Relaxed structures from a DFT study of an O vacancy in amorphous InGaZnO4 (cooled at 270 K/ps)

They can include metastable forms and reference structures, such as a clean host or a free molecule. Learned potentials proposed many of the starting structures, and made any amorphous part.

A periodic cell (Ga24In24O95Zn24, charge +2), relaxed in r2SCAN:
167
Lattice="12.9061 0 0 0 12.9061 0 0 0 12.9061" pbc="T T T"
O 2.26 6.708 0.081
Zn 9.653 12.84 0.051
Zn 2.776 2.937 0.236
Zn 5.577 2.89 0.359
O 4.183 4.162 0.433
Zn 6.489 7.405 0.443
O 4.248 1.437 0.694
Ga 10.629 10.326 0.689
O 10.018 4.157 0.821
O 5.998 12.009 0.807
O 11.28 12.01 0.814
O 12.048 5.943 0.989
O 7.385 2.742 1.062
Zn 10.463 2.297 1.279
O 8.881 10.474 1.296
O 11.565 8.96 1.432
In 7.947 4.715 1.462
O 4.804 7.106 1.477
In 3.071 8.369 1.5
Zn 0.723 2.043 1.607
In 1.083 5.85 1.593
O 1.545 10.179 1.576
O 9.442 0.658 1.946
O 1.674 3.886 1.891
O 8.073 7.462 2.216
O 11.944 1.579 2.329
Zn 7.74 1.354 2.402
Zn 10.926 5.244 2.408
Ga 8.21 9.272 2.49
O 2.142 1.084 2.569
Ga 4.172 1.15 2.563
Ga 11.152 12.765 2.55
In 1.901 11.903 2.668
O 1.44 7.551 2.762
O 6.504 9.948 2.818
Zn 6.041 11.867 2.83
In 0.039 9.202 2.994
O 6.485 5.122 3.123
Ga 5.003 6.314 3.123
O 6.004 0.945 3.189
O 12.572 11.494 3.191
O 4.025 12.185 3.242
O 4.155 2.875 3.329
O 9.125 5.017 3.253
Ga 2.731 4.019 3.475
O 3.724 8.773 3.593
O 12.229 4.933 3.846
O 3.397 5.731 3.813
Ga 7.768 6.544 3.813
Zn 5.908 3.415 3.928
O 11.633 7.726 3.924
O 9.343 9.768 3.925
O 7.789 2.533 4.03
Ga 5.469 9.108 4.093
O 6.074 7.365 4.285
O 10.523 12.526 4.482
O 7.491 12.195 4.577
Zn 1.901 1.408 4.675
Ga 9.025 3.727 4.654
O 1.765 12.313 4.694
O 1.642 3.309 4.755
Ga 10.204 8.417 4.841
In 2.481 7.648 4.92
Ga 9.105 11.356 4.884
O 10.542 2.799 5.017
Ga 12.355 6.385 4.957
O 0.859 9.156 5.031
O 8.999 7.073 5.066
Ga 6.876 1.166 5.169
In 12.512 3.294 5.196
In 12.63 12.273 5.179
In 3.749 12.118 5.455
O 5.48 10.183 5.583
Zn 10.119 1.125 5.794
O 5.871 2.806 5.803
O 1.076 6.283 5.863
O 0.023 1.302 5.968
O 5.563 0.12 6.122
O 8.456 4.623 6.155
O 10.964 9.242 6.314
Ga 6.705 11.447 6.335
O 2.895 1.169 6.408
O 8.247 1.275 6.473
O 11.319 6.272 6.492
Ga 12.814 9.566 6.54
O 8.5 10.803 6.563
Ga 9.48 6.062 6.711
Zn 4.502 2.036 6.854
O 3.313 7.861 6.915
O 3.07 10.868 6.88
Zn 6.674 4.123 6.978
O 12.78 11.335 6.974
O 5.799 5.774 7.209
O 0.089 3.704 7.298
O 10.393 0.07 7.436
Ga 1.214 5.219 7.395
In 4.595 9.58 7.534
O 8.785 7.501 7.635
In 1.341 1.731 7.698
Zn 7.012 7.012 7.92
In 9.535 9.476 7.921
O 2.858 4.824 8.015
O 6.022 11.056 8.042
Ga 8.831 0.773 8.145
Zn 11.965 7.206 8.095
O 0.307 8.826 8.201
In 4.26 6.386 8.428
Zn 2.161 8.513 8.426
O 10.001 5.124 8.549
Zn 2.401 11.449 8.538
In 11.963 12.41 8.614
O 4.345 2.534 8.71
O 5.583 8.149 8.709
O 7.147 3.579 8.847
Zn 11.815 4.398 8.833
O 0.266 5.884 8.923
O 9.756 2.144 9.039
O 1.229 12.826 8.963
O 7.437 0.303 9.245
Ga 8.936 3.756 9.15
O 10.802 8.152 9.26
O 3.244 9.936 9.348
O 10.822 10.817 9.362
O 1.681 2.576 9.55
Ga 3.197 3.782 9.569
O 8.307 9.71 9.626
In 6.006 1.848 9.662
Ga 6.254 11.754 9.697
Zn 9.503 6.826 9.836
O 2.848 7.309 9.807
O 7.577 6.577 9.915
O 4.643 4.991 10.235
In 12.261 9.433 10.231
O 12.035 0.52 10.442
O 5.048 0.112 10.452
In 6.749 8.488 10.516
Zn 10.822 1.913 10.652
Ga 9.517 10.537 10.704
O 11.704 3.784 10.815
In 6.726 4.89 10.796
In 1.311 6.42 10.84
Zn 3.83 8.844 10.87
O 8.842 4.045 11.024
O 5.95 10.51 11.014
Zn 0.664 3.27 11.093
O 2.166 4.551 11.149
In 1.026 0.196 11.159
O 0.581 10.862 11.23
O 6.394 2.787 11.454
O 0.096 7.919 11.451
O 10.255 6.388 11.614
O 5.128 7.544 11.614
O 8.678 11.808 11.695
Ga 10.386 4.62 11.936
O 10.646 9.587 11.868
Zn 8.165 2.454 12.132
In 4.087 5.862 12.249
O 9.904 1.738 12.323
In 4.527 12.596 12.403
O 1.159 2 12.52
O 7.578 8.684 12.464
O 2.461 12.27 12.483
O 3.242 9.462 12.609
Ga 1.774 10.518 12.577
O 6.851 5.521 12.841
In 11.415 7.596 12.767
In 7.213 10.673 12.78

A periodic cell (Ga24In24O95Zn24, charge +2), relaxed in HSE06:
167
Lattice="12.9061 0 0 0 12.9061 0 0 0 12.9061" pbc="T T T"
O 2.249 6.7 0.05
Zn 9.653 12.827 0.054
Zn 2.795 2.898 0.259
Zn 5.587 2.923 0.351
O 4.171 4.167 0.365
Zn 6.424 7.371 0.407
O 4.268 1.441 0.707
Ga 10.612 10.299 0.697
O 10.028 4.152 0.815
O 5.959 11.959 0.797
O 11.256 11.98 0.835
O 12.063 5.946 1.001
O 7.389 2.762 1.072
Zn 10.459 2.282 1.264
O 8.864 10.435 1.289
O 11.591 8.956 1.424
In 7.957 4.727 1.472
O 4.797 7.123 1.513
In 3.081 8.354 1.502
Zn 0.726 2.041 1.602
In 1.101 5.854 1.559
O 1.561 10.21 1.593
O 1.683 3.898 1.886
O 9.438 0.653 1.951
O 8.086 7.459 2.241
O 11.945 1.563 2.304
Zn 7.744 1.373 2.412
Zn 10.935 5.231 2.41
Ga 8.192 9.263 2.505
O 2.147 1.075 2.56
Ga 4.181 1.151 2.575
Ga 11.149 12.761 2.552
O 1.448 7.554 2.728
In 1.899 11.909 2.702
Zn 6.011 11.853 2.822
O 6.5 9.947 2.857
In 0.053 9.199 2.989
O 6.485 5.127 3.132
Ga 5.005 6.32 3.142
O 6.009 0.926 3.185
O 9.124 4.999 3.249
O 12.578 11.502 3.206
O 4.153 2.875 3.331
O 4.011 12.2 3.273
Ga 2.73 4.024 3.476
O 3.725 8.759 3.612
O 3.401 5.726 3.822
Ga 7.768 6.543 3.822
Zn 5.907 3.42 3.943
O 12.203 4.929 3.875
O 11.648 7.745 3.935
O 9.337 9.767 3.934
O 7.786 2.526 4.046
Ga 5.467 9.097 4.12
O 6.08 7.36 4.301
O 10.524 12.516 4.49
O 7.498 12.197 4.616
Zn 1.897 1.42 4.675
O 1.617 3.311 4.729
Ga 9.027 3.72 4.657
O 1.76 12.327 4.711
Ga 10.205 8.417 4.838
In 2.481 7.662 4.928
Ga 9.106 11.347 4.901
O 10.54 2.79 5.017
Ga 12.351 6.391 4.958
O 0.86 9.162 5.027
O 9.016 7.062 5.058
Ga 6.879 1.163 5.184
In 12.5 3.295 5.204
In 12.627 12.284 5.181
In 3.74 12.144 5.473
O 5.497 10.16 5.612
Zn 10.107 1.117 5.798
O 5.877 2.806 5.812
O 1.077 6.298 5.852
O 0.024 1.306 5.971
O 5.556 0.12 6.12
O 8.468 4.625 6.153
O 10.961 9.226 6.321
Ga 6.709 11.442 6.337
O 2.89 1.185 6.408
O 8.245 1.276 6.487
O 11.321 6.276 6.491
Ga 12.805 9.571 6.534
O 8.508 10.792 6.577
Ga 9.486 6.064 6.707
Zn 4.512 2.024 6.86
O 3.322 7.881 6.909
O 3.094 10.891 6.893
Zn 6.683 4.132 6.982
O 12.748 11.338 6.961
O 5.805 5.782 7.215
O 0.088 3.713 7.278
Ga 1.213 5.219 7.371
O 10.392 0.093 7.463
In 4.605 9.599 7.549
O 8.782 7.497 7.621
In 1.332 1.717 7.687
Zn 7.011 7.021 7.94
In 9.53 9.458 7.923
O 2.864 4.844 7.979
O 6.028 11.076 8.049
Zn 11.963 7.224 8.084
Ga 8.831 0.796 8.159
O 0.309 8.844 8.196
In 4.257 6.401 8.397
Zn 2.166 8.525 8.412
O 10.004 5.13 8.552
Zn 2.413 11.458 8.55
In 11.952 12.398 8.617
O 4.363 2.526 8.713
O 5.574 8.157 8.714
Zn 11.816 4.401 8.822
O 7.156 3.593 8.857
O 0.264 5.888 8.892
O 1.217 12.825 8.961
O 9.752 2.163 9.051
Ga 8.939 3.773 9.162
O 7.437 0.326 9.255
O 10.802 8.158 9.257
O 3.244 9.934 9.349
O 10.83 10.813 9.38
O 1.685 2.605 9.497
Ga 3.204 3.791 9.517
O 8.326 9.671 9.634
In 6.018 1.868 9.675
Ga 6.257 11.776 9.699
O 2.841 7.3 9.788
O 7.576 6.587 9.93
Zn 9.508 6.832 9.854
O 4.652 4.987 10.19
In 12.252 9.432 10.24
O 12.045 0.529 10.426
O 5.07 0.132 10.474
In 6.733 8.491 10.517
Zn 10.827 1.92 10.657
Ga 9.518 10.513 10.71
O 11.722 3.785 10.818
In 6.725 4.906 10.8
In 1.282 6.424 10.781
Zn 3.805 8.823 10.874
O 8.854 4.061 11.029
O 5.974 10.515 10.995
Zn 0.695 3.255 11.075
O 2.165 4.582 11.09
In 1.005 0.163 11.161
O 0.572 10.85 11.259
O 6.406 2.812 11.448
O 0.083 7.903 11.425
O 10.284 6.388 11.624
O 5.104 7.502 11.599
O 8.682 11.775 11.707
Ga 10.401 4.623 11.936
O 10.645 9.569 11.876
Zn 8.176 2.493 12.146
In 4.005 5.827 12.144
O 9.895 1.72 12.316
O 2.479 12.265 12.435
In 4.529 12.618 12.405
O 1.173 1.987 12.504
O 7.515 8.676 12.469
O 3.218 9.437 12.619
Ga 1.782 10.526 12.597
O 6.88 5.503 12.841
In 11.441 7.588 12.773
In 7.204 10.662 12.771

A periodic cell (Ga24In24O95Zn24, charge +2), relaxed in r2SCAN:
167
Lattice="12.9061 0 0 0 12.9061 0 0 0 12.9061" pbc="T T T"
Zn 2.524 3.258 0.095
O 2.472 6.925 0.083
Zn 9.616 12.848 0.06
Zn 5.468 2.825 0.314
O 4.129 4.167 0.34
Zn 6.73 7.447 0.578
O 4.237 1.39 0.705
Ga 10.644 10.361 0.688
O 9.977 4.175 0.793
O 6.009 11.989 0.792
O 11.282 12.052 0.786
O 7.3 2.731 1.03
O 11.998 6.041 1.053
Zn 10.455 2.319 1.251
In 1.111 5.848 1.257
O 8.888 10.511 1.292
In 7.907 4.669 1.445
O 11.542 8.982 1.438
O 4.925 7.166 1.508
In 3.113 8.435 1.535
Zn 0.741 2.069 1.615
O 1.542 10.155 1.591
O 9.434 0.677 1.942
O 1.646 3.941 1.921
O 8.091 7.514 2.214
O 11.932 1.62 2.309
Zn 7.716 1.351 2.366
Zn 10.924 5.284 2.427
Ga 8.236 9.334 2.517
Ga 11.163 12.8 2.537
O 2.116 1.111 2.614
Ga 4.131 1.179 2.553
In 1.857 11.933 2.639
O 1.464 7.485 2.702
O 6.513 9.959 2.827
Zn 6.007 11.875 2.798
In 0.07 9.118 2.958
O 6.489 5.143 3.103
O 5.989 0.952 3.193
O 9.104 5.031 3.23
Ga 5.028 6.353 3.171
O 12.572 11.551 3.166
O 4.003 12.184 3.205
O 4.138 2.912 3.306
Ga 2.706 4.061 3.484
O 3.761 8.741 3.609
Ga 7.811 6.541 3.802
Zn 5.901 3.424 3.89
O 12.113 4.895 3.926
O 3.446 5.743 3.87
O 11.645 7.712 3.933
O 9.367 9.79 3.939
O 7.803 2.544 3.985
Ga 5.499 9.114 4.111
O 6.132 7.381 4.314
O 10.524 12.539 4.483
Ga 9.022 3.737 4.642
O 7.486 12.185 4.566
Zn 1.889 1.416 4.705
O 1.763 12.299 4.685
O 1.634 3.33 4.77
Ga 10.234 8.436 4.843
In 2.47 7.607 4.895
Ga 9.112 11.376 4.899
Ga 12.342 6.363 4.973
O 0.872 9.152 5.011
Ga 6.879 1.161 5.105
O 10.514 2.806 5.076
O 9.033 7.089 5.057
In 12.5 3.271 5.211
In 12.631 12.284 5.176
In 3.733 12.065 5.408
O 5.446 10.219 5.574
Zn 10.105 1.119 5.798
O 5.894 2.808 5.753
O 1.068 6.271 5.868
O 0.022 1.303 5.992
O 5.531 0.127 6.066
O 8.422 4.659 6.12
O 10.983 9.285 6.304
Ga 6.7 11.468 6.323
O 2.849 1.175 6.436
O 8.216 1.224 6.453
O 11.323 6.293 6.528
Ga 12.84 9.582 6.528
O 8.491 10.81 6.567
Zn 4.548 1.912 6.727
Ga 9.481 6.067 6.708
O 3.293 7.9 6.91
O 3.053 10.915 6.917
Zn 6.647 4.121 6.953
O 12.827 11.353 6.982
O 5.78 5.766 7.246
O 0.104 3.687 7.332
O 10.395 0.056 7.432
Ga 1.229 5.213 7.401
In 4.574 9.617 7.538
O 8.783 7.512 7.632
In 1.363 1.817 7.756
O 2.928 4.836 7.875
Zn 7.005 7.025 7.882
In 9.557 9.482 7.914
O 6.002 11.094 8.026
Ga 8.817 0.736 8.122
Zn 12.003 7.205 8.123
O 0.299 8.841 8.197
In 4.232 6.46 8.408
Zn 2.152 8.573 8.438
O 9.965 5.117 8.525
O 4.428 2.397 8.588
Zn 2.425 11.547 8.572
In 11.986 12.424 8.6
O 5.593 8.181 8.671
O 7.102 3.577 8.835
Zn 11.795 4.428 8.827
O 0.309 5.867 8.946
O 1.263 0.044 9.029
O 9.683 2.131 9.015
Ga 8.896 3.757 9.141
O 7.454 0.255 9.253
Ga 3.409 3.727 9.316
O 10.807 8.145 9.265
O 3.229 9.983 9.373
O 10.848 10.821 9.355
O 1.778 2.865 9.608
O 8.322 9.727 9.606
In 6.045 1.786 9.66
Ga 6.254 11.722 9.705
Zn 9.487 6.816 9.802
O 2.82 7.33 9.791
O 7.549 6.55 9.886
O 4.49 4.961 10.241
In 12.266 9.43 10.242
O 12 0.522 10.43
O 5.061 0.079 10.49
In 6.785 8.477 10.493
Zn 10.733 1.873 10.626
O 11.566 3.736 10.731
In 6.647 4.881 10.747
Ga 9.529 10.556 10.691
In 1.364 6.446 10.904
Zn 3.854 8.91 10.894
O 8.763 4.061 11.011
O 5.962 10.463 10.997
Zn 0.527 3.283 11.095
O 0.6 10.861 11.241
In 0.944 0.172 11.265
O 6.33 2.807 11.424
O 5.156 7.596 11.523
O 0.107 7.948 11.496
O 10.231 6.39 11.587
O 8.674 11.816 11.678
Ga 10.329 4.619 11.899
O 10.652 9.613 11.866
Zn 8.105 2.468 12.117
O 1.302 4.758 12.056
O 9.84 1.745 12.311
O 7.663 8.692 12.425
In 4.479 12.565 12.44
O 1.081 1.976 12.504
In 4.347 6.025 12.518
Ga 1.79 10.509 12.597
O 2.4 12.285 12.593
O 3.359 9.602 12.651
O 6.771 5.548 12.836
In 11.368 7.617 12.753
In 7.221 10.667 12.759

A periodic cell (Ga24In24O95Zn24, charge +2), relaxed in HSE06:
167
Lattice="12.9061 0 0 0 12.9061 0 0 0 12.9061" pbc="T T T"
Zn 2.488 3.331 0.055
O 2.471 6.894 0.103
Zn 9.626 12.837 0.065
Zn 5.463 2.823 0.297
O 4.132 4.167 0.279
Zn 6.762 7.433 0.602
O 4.282 1.364 0.722
Ga 10.633 10.336 0.697
O 9.976 4.167 0.787
O 5.973 11.927 0.782
O 11.265 12.022 0.809
O 7.299 2.732 1.033
O 12.002 6.045 1.063
Zn 10.461 2.304 1.232
In 1.102 5.86 1.271
O 8.878 10.48 1.29
O 11.568 8.977 1.433
In 7.904 4.655 1.452
O 4.923 7.171 1.513
In 3.102 8.426 1.54
Zn 0.762 2.042 1.581
O 1.554 10.193 1.606
O 9.439 0.675 1.947
O 1.654 3.955 1.899
O 8.086 7.53 2.231
O 11.947 1.605 2.271
Zn 7.722 1.361 2.377
Zn 10.922 5.274 2.429
Ga 8.223 9.346 2.543
Ga 11.168 12.801 2.538
O 2.125 1.092 2.603
Ga 4.14 1.172 2.558
O 1.459 7.504 2.689
In 1.855 11.93 2.69
Zn 5.97 11.86 2.785
O 6.508 9.961 2.866
In 0.075 9.122 2.962
O 6.483 5.145 3.103
O 5.998 0.929 3.201
O 9.091 5.022 3.22
Ga 5.024 6.358 3.176
O 12.577 11.568 3.19
O 3.99 12.191 3.245
O 4.136 2.905 3.305
Ga 2.706 4.059 3.465
O 3.766 8.711 3.613
Ga 7.807 6.538 3.802
Zn 5.895 3.425 3.903
O 12.098 4.906 3.943
O 3.438 5.742 3.851
O 7.799 2.543 3.993
O 11.654 7.734 3.95
O 9.363 9.796 3.956
Ga 5.494 9.102 4.135
O 6.132 7.372 4.315
O 10.527 12.538 4.496
Ga 9.02 3.735 4.642
O 7.498 12.185 4.611
Zn 1.887 1.434 4.702
O 1.608 3.336 4.728
O 1.759 12.32 4.713
Ga 10.229 8.437 4.849
In 2.467 7.617 4.907
Ga 9.121 11.376 4.927
Ga 12.336 6.374 4.98
O 9.041 7.08 5.043
O 0.871 9.157 5.012
Ga 6.88 1.154 5.114
O 10.517 2.809 5.061
In 12.493 3.283 5.215
In 12.628 12.307 5.184
In 3.726 12.097 5.433
O 5.463 10.191 5.6
Zn 10.1 1.126 5.797
O 5.9 2.805 5.758
O 1.065 6.284 5.866
O 0.023 1.319 5.991
O 5.528 0.122 6.07
O 8.433 4.662 6.115
O 10.977 9.269 6.317
Ga 6.704 11.455 6.326
O 2.848 1.204 6.433
O 8.219 1.237 6.458
O 11.321 6.297 6.53
Ga 12.827 9.586 6.524
O 8.503 10.802 6.588
Zn 4.563 1.903 6.742
Ga 9.483 6.071 6.706
O 3.3 7.908 6.903
O 3.078 10.928 6.922
Zn 6.654 4.13 6.955
O 12.792 11.355 6.97
O 5.781 5.773 7.25
O 0.107 3.694 7.316
Ga 1.227 5.216 7.392
O 10.398 0.086 7.452
In 4.58 9.623 7.548
O 8.776 7.511 7.615
In 1.355 1.811 7.745
O 2.929 4.846 7.856
Zn 6.999 7.034 7.901
In 9.552 9.464 7.92
O 6.005 11.1 8.029
Ga 8.816 0.759 8.125
Zn 12.004 7.217 8.123
O 0.298 8.855 8.193
In 4.234 6.459 8.402
Zn 2.151 8.563 8.42
O 9.962 5.123 8.528
O 4.447 2.388 8.596
Zn 2.436 11.542 8.578
In 11.973 12.412 8.602
O 5.579 8.184 8.677
O 7.108 3.589 8.841
Zn 11.789 4.435 8.817
O 0.307 5.866 8.931
O 1.26 0.038 9.008
O 9.668 2.147 9.03
O 7.453 0.271 9.249
Ga 8.894 3.774 9.154
Ga 3.422 3.729 9.28
O 10.806 8.149 9.267
O 3.221 9.968 9.365
O 10.856 10.817 9.375
O 1.787 2.871 9.567
O 8.339 9.687 9.618
In 6.06 1.801 9.667
Ga 6.258 11.739 9.7
Zn 9.485 6.825 9.823
O 2.801 7.309 9.774
O 7.544 6.559 9.902
O 4.502 4.957 10.196
In 12.264 9.427 10.251
O 12.03 0.551 10.397
O 5.086 0.097 10.497
In 6.764 8.48 10.498
Zn 10.734 1.872 10.625
O 11.562 3.737 10.727
In 6.633 4.895 10.746
Ga 9.533 10.525 10.698
In 1.357 6.438 10.889
Zn 3.815 8.876 10.889
O 8.763 4.079 11.018
O 5.987 10.476 10.983
Zn 0.529 3.269 11.061
In 0.953 0.163 11.236
O 0.58 10.858 11.263
O 6.341 2.825 11.415
O 5.138 7.572 11.495
O 0.105 7.933 11.477
O 10.25 6.392 11.601
O 8.69 11.787 11.689
Ga 10.333 4.622 11.898
O 10.653 9.591 11.877
O 1.273 4.762 12.025
Zn 8.114 2.495 12.125
O 9.832 1.727 12.303
O 7.628 8.691 12.419
In 4.496 12.582 12.428
O 1.096 1.969 12.471
O 2.437 12.277 12.502
In 4.359 6.046 12.554
Ga 1.79 10.526 12.607
O 3.309 9.552 12.65
In 7.224 10.66 12.746
O 6.783 5.543 12.848
In 11.394 7.611 12.753

A periodic cell (Ga24In24O95Zn24, charge +2), relaxed in r2SCAN:
167
Lattice="12.9061 0 0 0 12.9061 0 0 0 12.9061" pbc="T T T"
O 6.761 5.572 0.003
Zn 2.777 2.883 0.104
Zn 5.587 2.769 0.331
O 4.207 4.068 0.279
O 4.224 1.372 0.645
Zn 6.648 7.489 0.555
Ga 10.646 10.375 0.699
O 5.993 11.992 0.805
O 11.39 12.035 0.813
O 9.926 4.164 0.908
O 11.995 5.948 0.988
O 7.385 2.674 1.056
Zn 10.408 2.266 1.284
O 11.594 9 1.426
O 8.926 10.525 1.354
In 7.868 4.646 1.495
In 1.043 5.838 1.53
O 4.795 7.11 1.5
Zn 0.748 2.069 1.607
In 3.098 8.414 1.617
O 1.568 10.159 1.656
O 1.701 3.879 1.77
O 9.492 0.728 2.09
O 8.024 7.514 2.231
Zn 7.751 1.304 2.439
O 11.981 1.633 2.351
Zn 10.855 5.254 2.4
O 2.167 1.084 2.542
Ga 4.174 1.125 2.526
Ga 8.224 9.323 2.526
Ga 11.13 12.822 2.554
O 1.449 7.543 2.705
In 1.866 11.941 2.67
Zn 6.01 11.854 2.809
O 6.512 9.966 2.885
In 0.031 9.218 3.006
O 6.454 5.121 3.146
O 5.991 0.897 3.176
O 4.19 2.873 3.25
Ga 4.997 6.314 3.166
O 12.57 11.529 3.195
O 4.004 12.144 3.226
O 9.059 5.037 3.289
Ga 2.754 3.999 3.356
O 3.742 8.789 3.655
O 12.242 4.986 3.755
O 3.384 5.71 3.785
Ga 7.776 6.546 3.825
O 11.647 7.754 3.934
Zn 5.87 3.413 3.986
O 9.336 9.782 3.971
O 7.705 2.545 4.073
Ga 5.497 9.116 4.161
O 6.073 7.366 4.313
O 1.631 3.261 4.57
O 10.536 12.505 4.559
Zn 1.903 1.393 4.733
Ga 8.973 3.722 4.674
O 7.484 12.216 4.675
O 1.786 12.332 4.723
In 12.496 3.259 4.949
Ga 12.358 6.381 4.94
In 2.465 7.703 4.944
Ga 10.215 8.424 4.861
Ga 9.111 11.368 4.948
O 10.502 2.823 4.997
O 0.862 9.228 5.043
O 9.005 7.087 5.071
Ga 6.86 1.18 5.239
In 12.628 12.216 5.208
In 3.772 12.039 5.419
O 5.418 10.236 5.616
Zn 10.183 1.14 5.832
O 12.8 1.295 5.841
O 1.097 6.35 5.818
O 5.794 2.813 5.885
O 5.496 0.153 6.147
O 8.429 4.634 6.173
O 10.97 9.3 6.306
Ga 6.704 11.47 6.365
O 8.269 1.304 6.506
O 11.316 6.306 6.461
O 2.702 1.277 6.576
Ga 12.809 9.586 6.581
O 8.488 10.785 6.61
Ga 9.496 6.04 6.721
Zn 4.377 2.048 6.89
O 3.308 7.945 6.929
O 0.176 3.792 6.965
Zn 6.659 4.155 7
O 3.063 10.98 6.982
O 12.829 11.362 7.06
O 5.819 5.832 7.209
Ga 1.28 5.229 7.303
O 10.421 0.114 7.521
In 1.008 1.815 7.641
O 8.802 7.472 7.638
In 4.559 9.665 7.622
O 2.94 4.841 7.941
In 9.551 9.43 7.917
Zn 7.029 7.043 7.99
Zn 11.97 7.083 8.141
O 6.029 11.094 8.068
Ga 8.84 0.814 8.186
O 0.281 8.767 8.198
In 4.272 6.504 8.367
O 10.087 5.073 8.546
Zn 2.129 8.542 8.464
Zn 2.345 11.551 8.615
Zn 11.907 4.194 8.744
O 5.586 8.219 8.741
In 11.933 12.402 8.742
O 4.228 2.486 8.822
O 7.143 3.608 8.863
O 0.318 5.771 8.864
O 9.708 2.15 9.146
Ga 8.948 3.788 9.197
O 1.152 12.9 9.166
O 7.423 0.341 9.257
O 12.799 2.464 9.266
O 10.809 8.069 9.276
O 10.863 10.71 9.331
O 3.178 9.964 9.417
Ga 3.47 3.983 9.54
O 8.32 9.655 9.619
In 6.008 1.877 9.676
Ga 6.252 11.813 9.709
O 2.817 7.271 9.78
Zn 9.508 6.802 9.912
O 7.575 6.621 9.952
In 12.287 9.317 10.227
O 4.735 5.153 10.253
O 5.008 0.143 10.44
Zn 11.054 2.067 10.552
In 6.744 8.545 10.578
Ga 9.555 10.443 10.678
O 11.759 0.22 10.787
O 2.123 4.201 10.791
In 6.78 4.917 10.85
In 1.352 6.227 10.809
Zn 3.751 8.761 10.879
Zn 0.549 3.127 11.032
O 11.702 3.969 11.07
O 8.821 4.108 11.066
O 6.026 10.617 11.067
In 0.872 0.025 11.344
O 0.547 10.738 11.317
O 0.083 7.743 11.395
O 6.451 2.789 11.455
O 8.878 11.817 11.646
O 5.152 7.642 11.665
O 10.056 6.466 11.78
O 10.689 9.575 11.888
Zn 8.235 2.407 12.121
Ga 10.343 4.697 12.057
O 10.017 1.824 12.279
Zn 10.376 12.86 12.285
In 4.517 12.51 12.376
O 1.149 1.91 12.452
In 4.295 5.945 12.457
O 7.621 8.794 12.495
O 3.157 9.303 12.646
O 2.446 12.16 12.569
Ga 1.75 10.42 12.653
O 2.242 6.425 12.816
In 11.413 7.613 12.768
In 7.371 10.825 12.777
